Relaxed structures: I41/a CaWO4(001) on Cmc21 K2S3(010)

2 cells of CaWO4(001) on 1 of K2S3(010), with [1-10] along [100]; the film is strained by −0.5% and −1.5% in the plane and +0.8% along its normal. The learned potential PET-MAD placed the film on the substrate, for up to three pairs of terminations. DFT then relaxed up to 6 Å on each side of the interface, with the rest of the substrate held and the rest of the film rigid, and the same atoms of each slab alone.

The interface (14 Ca, 16 K, 56 O, 24 S and 14 W atoms), relaxed in r2SCAN+rVV10:
124
Lattice="7.2722 0 0 0 7.3464 0 0 0 53.76" pbc="T T F"
K 7.259 7.215 7.345
K 3.628 2.218 7.497
S 1.964 4.879 7.945
S 5.305 4.864 7.953
S 3.638 6.049 8.38
S 7.269 2.369 9.297
S 1.675 1.192 9.743
S 5.589 1.197 9.739
K 0.001 5.654 10.34
K 3.631 3.748 10.614
K 3.636 0.01 12.081
K 0 2.042 12.381
S 1.663 4.859 12.93
S 5.609 4.859 12.93
S 0 6.037 13.38
S 3.636 2.363 14.251
S 1.973 1.186 14.701
S 5.3 1.186 14.701
K 3.636 5.715 15.25
K 0 3.683 15.549
K 0 0.01 17.017
K 3.636 2.042 17.317
S 1.973 4.859 17.865
S 5.3 4.859 17.865
S 3.636 6.037 18.316
S 0 2.363 19.186
S 1.663 1.186 19.637
S 5.609 1.186 19.637
K 0 5.715 20.186
K 3.629 3.702 20.488
K 3.621 0.054 21.935
K 0.105 1.988 22.286
S 5.541 4.879 22.755
S 1.626 4.9 22.864
S 7.194 6.059 23.265
S 5.202 1.179 24.357
S 3.521 2.401 24.361
S 1.937 1.232 25.115
K 7.101 3.542 25.223
K 3.599 5.939 25.162
O 5.656 2.612 27.392
O 5.189 6.978 27.397
O 1.437 3.506 27.459
O 2.015 6.246 27.45
Ca 1.793 1.205 28.165
W 5.417 1.126 28.332
Ca 5.417 4.811 28.521
W 1.76 4.872 28.518
O 6.95 0.862 29.244
O 3.89 1.434 29.248
O 3.327 4.504 29.353
O 0.212 5.169 29.407
O 1.411 2.75 30.205
O 5.066 6.401 30.242
O 2.146 6.903 30.193
O 5.761 3.26 30.251
Ca 3.591 2.965 31.173
W 7.238 3.015 31.223
W 3.592 6.661 31.216
Ca 7.236 6.714 31.183
O 3.886 0.801 32.169
O 6.945 1.531 32.18
O 0.265 4.488 32.193
O 3.296 5.188 32.185
O 2.068 2.625 33.025
O 5.128 3.38 33.022
O 5.705 6.298 33.025
O 1.491 7.053 33.022
W 1.779 1.165 34.014
Ca 5.414 1.165 34.029
Ca 1.778 4.838 34.029
W 5.415 4.838 34.014
O 3.221 0.864 35.019
O 0.338 1.452 35.027
O 6.857 4.537 35.019
O 3.974 5.125 35.027
O 5.038 2.701 35.872
O 2.158 3.288 35.863
O 1.401 6.374 35.872
O 5.794 6.962 35.863
W 3.596 3.001 36.878
Ca 7.234 3.001 36.861
Ca 3.597 6.674 36.861
W 7.233 6.674 36.878
O 0.251 0.79 37.865
O 3.309 1.542 37.869
O 3.887 4.463 37.865
O 6.945 5.215 37.869
O 5.705 2.625 38.7
O 1.491 3.38 38.696
O 2.068 6.298 38.7
O 5.128 7.053 38.696
Ca 1.778 1.165 39.704
W 5.415 1.165 39.689
W 1.779 4.838 39.689
Ca 5.414 4.838 39.704
O 6.857 0.864 40.694
O 3.974 1.452 40.701
O 3.221 4.537 40.694
O 0.338 5.125 40.701
O 1.413 2.683 41.586
O 5.78 3.311 41.582
O 5.049 6.356 41.586
O 2.144 6.984 41.582
Ca 3.596 2.999 42.575
W 7.232 2.998 42.569
W 3.596 6.672 42.569
Ca 7.232 6.672 42.575
O 3.871 0.818 43.52
O 6.953 1.507 43.518
O 0.235 4.491 43.52
O 3.317 5.18 43.518
O 2.045 2.711 44.443
O 5.142 3.285 44.446
O 5.681 6.385 44.443
O 1.506 6.958 44.446
W 1.772 1.162 45.348
Ca 5.408 1.161 45.333
Ca 1.772 4.834 45.333
W 5.408 4.835 45.348
O 3.215 0.972 46.342
O 0.328 1.36 46.339
O 6.851 4.645 46.342
O 3.964 5.033 46.339

The strained slab of I41/a CaWO4(001) alone (14 Ca, 56 O and 14 W atoms), relaxed in r2SCAN+rVV10:
84
Lattice="7.2722 0 0 0 7.3464 0 0 0 32" pbc="T T F"
O 5.612 2.599 6.543
O 1.574 3.4 6.544
O 1.976 6.272 6.543
O 5.21 7.073 6.544
Ca 1.776 1.163 7.544
W 5.411 1.163 7.544
W 1.775 4.836 7.544
Ca 5.412 4.836 7.544
O 6.954 0.886 8.456
O 3.87 1.44 8.457
O 3.318 4.559 8.456
O 0.233 5.113 8.457
O 1.432 2.732 9.354
O 5.757 3.266 9.354
O 5.068 6.406 9.354
O 2.121 6.94 9.354
Ca 3.595 3.001 10.311
W 7.231 3.001 10.334
W 3.595 6.674 10.334
Ca 7.231 6.674 10.311
O 3.897 0.798 11.305
O 6.934 1.531 11.307
O 0.261 4.471 11.305
O 3.297 5.204 11.307
O 2.068 2.623 12.165
O 5.127 3.378 12.161
O 5.704 6.297 12.165
O 1.491 7.051 12.161
W 1.778 1.163 13.153
Ca 5.414 1.163 13.169
Ca 1.778 4.837 13.169
W 5.414 4.836 13.153
O 3.221 0.863 14.158
O 0.337 1.45 14.166
O 6.857 4.536 14.158
O 3.973 5.124 14.166
O 5.037 2.7 15.011
O 2.158 3.287 15.002
O 1.401 6.373 15.011
O 5.794 6.96 15.002
W 3.596 2.999 16.017
Ca 7.233 2.999 16
Ca 3.597 6.673 16
W 7.232 6.673 16.017
O 0.251 0.788 17.004
O 3.309 1.54 17.008
O 3.887 4.461 17.004
O 6.945 5.213 17.008
O 5.704 2.623 17.839
O 1.491 3.378 17.835
O 2.068 6.297 17.839
O 5.127 7.051 17.835
Ca 1.778 1.163 18.843
W 5.414 1.163 18.828
W 1.778 4.836 18.828
Ca 5.414 4.837 18.843
O 6.857 0.863 19.833
O 3.973 1.45 19.84
O 3.221 4.536 19.833
O 0.337 5.124 19.84
O 1.412 2.681 20.725
O 5.78 3.309 20.721
O 5.048 6.354 20.725
O 2.144 6.982 20.721
Ca 3.595 2.997 21.714
W 7.232 2.997 21.708
W 3.595 6.67 21.708
Ca 7.231 6.67 21.714
O 3.871 0.816 22.659
O 6.953 1.505 22.657
O 0.235 4.489 22.659
O 3.317 5.178 22.657
O 2.044 2.71 23.583
O 5.142 3.284 23.585
O 5.68 6.383 23.583
O 1.506 6.957 23.585
W 1.772 1.161 24.487
Ca 5.408 1.159 24.472
Ca 1.772 4.832 24.472
W 5.408 4.834 24.487
O 3.215 0.971 25.481
O 0.328 1.358 25.478
O 6.851 4.644 25.481
O 3.964 5.032 25.478

The interface (14 Ca, 16 K, 56 O, 24 S and 14 W atoms), relaxed in r2SCAN+rVV10:
124
Lattice="7.2722 0 0 0 7.3464 0 0 0 53.76" pbc="T T F"
S 0.013 2.17 7.085
S 1.71 1.093 7.615
S 5.565 1.124 7.596
K 7.266 5.798 7.895
K 3.621 3.394 8.513
K 3.641 7.344 9.934
K 0.001 2.008 10.137
S 5.591 4.847 10.575
S 1.674 4.85 10.577
S 7.267 6.008 11.04
S 3.635 2.368 11.991
S 1.973 1.186 12.441
S 5.3 1.186 12.441
K 3.636 5.715 12.99
K 0 3.683 13.289
K 0 0.01 14.757
K 3.636 2.042 15.056
S 1.973 4.859 15.605
S 5.3 4.859 15.605
S 3.636 6.037 16.056
S 0 2.363 16.926
S 1.663 1.186 17.377
S 5.609 1.186 17.377
K 0 5.715 17.925
K 3.636 3.683 18.225
K 3.636 0.01 19.692
K 0 2.042 19.992
S 1.663 4.859 20.541
S 5.609 4.859 20.541
S 7.267 6.048 20.994
S 3.607 2.3 22.022
S 1.933 1.104 22.446
S 5.309 1.171 22.469
K 3.607 5.727 22.832
K 0.176 3.664 23.04
K 7.105 7.094 24.885
S 5.362 4.431 24.967
K 3.444 1.986 25.218
S 2.091 5.058 25.652
S 4.069 5.732 25.888
O 6.789 6.898 27.625
O 2.75 0.351 27.692
O 3.378 3.051 27.758
O 6.51 3.95 27.773
Ca 2.992 5.343 28.556
W 6.637 5.452 28.671
W 3.014 1.689 28.807
Ca 6.617 1.771 28.757
O 1.436 2.072 29.619
O 0.884 5.211 29.627
O 5.101 5.67 29.592
O 4.566 1.379 29.69
O 6.968 0.176 30.502
O 3.353 3.794 30.499
O 2.646 7.03 30.46
O 6.285 3.282 30.55
W 4.807 3.541 31.514
Ca 1.174 3.58 31.463
W 1.174 7.233 31.465
Ca 4.812 7.201 31.475
O 1.469 1.348 32.449
O 0.888 5.764 32.448
O 4.509 2.072 32.49
O 5.099 5.023 32.473
O 6.339 0.255 33.307
O 6.916 3.173 33.311
O 2.703 3.928 33.307
O 3.28 6.846 33.311
Ca 2.99 1.713 34.315
W 6.626 1.713 34.3
W 2.99 5.386 34.3
Ca 6.626 5.386 34.315
O 0.796 1.412 35.305
O 5.185 2 35.312
O 4.433 5.085 35.305
O 1.549 5.673 35.312
O 3.369 0.163 36.149
O 7.005 3.837 36.149
O 2.613 3.249 36.157
O 6.249 6.923 36.157
Ca 4.809 3.549 37.147
Ca 1.173 7.222 37.147
W 1.172 3.549 37.163
W 4.808 7.222 37.163
O 5.098 1.338 38.15
O 0.884 2.09 38.154
O 1.462 5.011 38.15
O 4.52 5.763 38.154
O 2.703 0.255 38.981
O 3.28 3.173 38.985
O 6.339 3.928 38.981
O 6.916 6.846 38.985
W 2.99 1.713 39.974
Ca 6.626 1.713 39.989
Ca 2.99 5.386 39.989
W 6.626 5.386 39.974
O 4.433 1.412 40.979
O 1.549 2 40.986
O 0.796 5.085 40.979
O 5.185 5.673 40.986
O 6.992 0.186 41.868
O 6.26 3.231 41.871
O 3.356 3.859 41.868
O 2.624 6.904 41.871
Ca 1.171 3.547 42.861
W 4.807 3.547 42.855
W 1.171 7.22 42.855
Ca 4.807 7.22 42.861
O 1.446 1.366 43.805
O 4.529 2.055 43.803
O 5.083 5.039 43.805
O 0.893 5.728 43.803
O 6.354 0.16 44.731
O 6.892 3.259 44.729
O 2.718 3.833 44.731
O 3.256 6.933 44.729
Ca 2.984 1.709 45.618
W 6.62 1.71 45.633
W 2.984 5.384 45.633
Ca 6.62 5.382 45.618
O 0.79 1.52 46.627
O 5.176 1.908 46.624
O 4.426 5.194 46.627
O 1.539 5.581 46.624
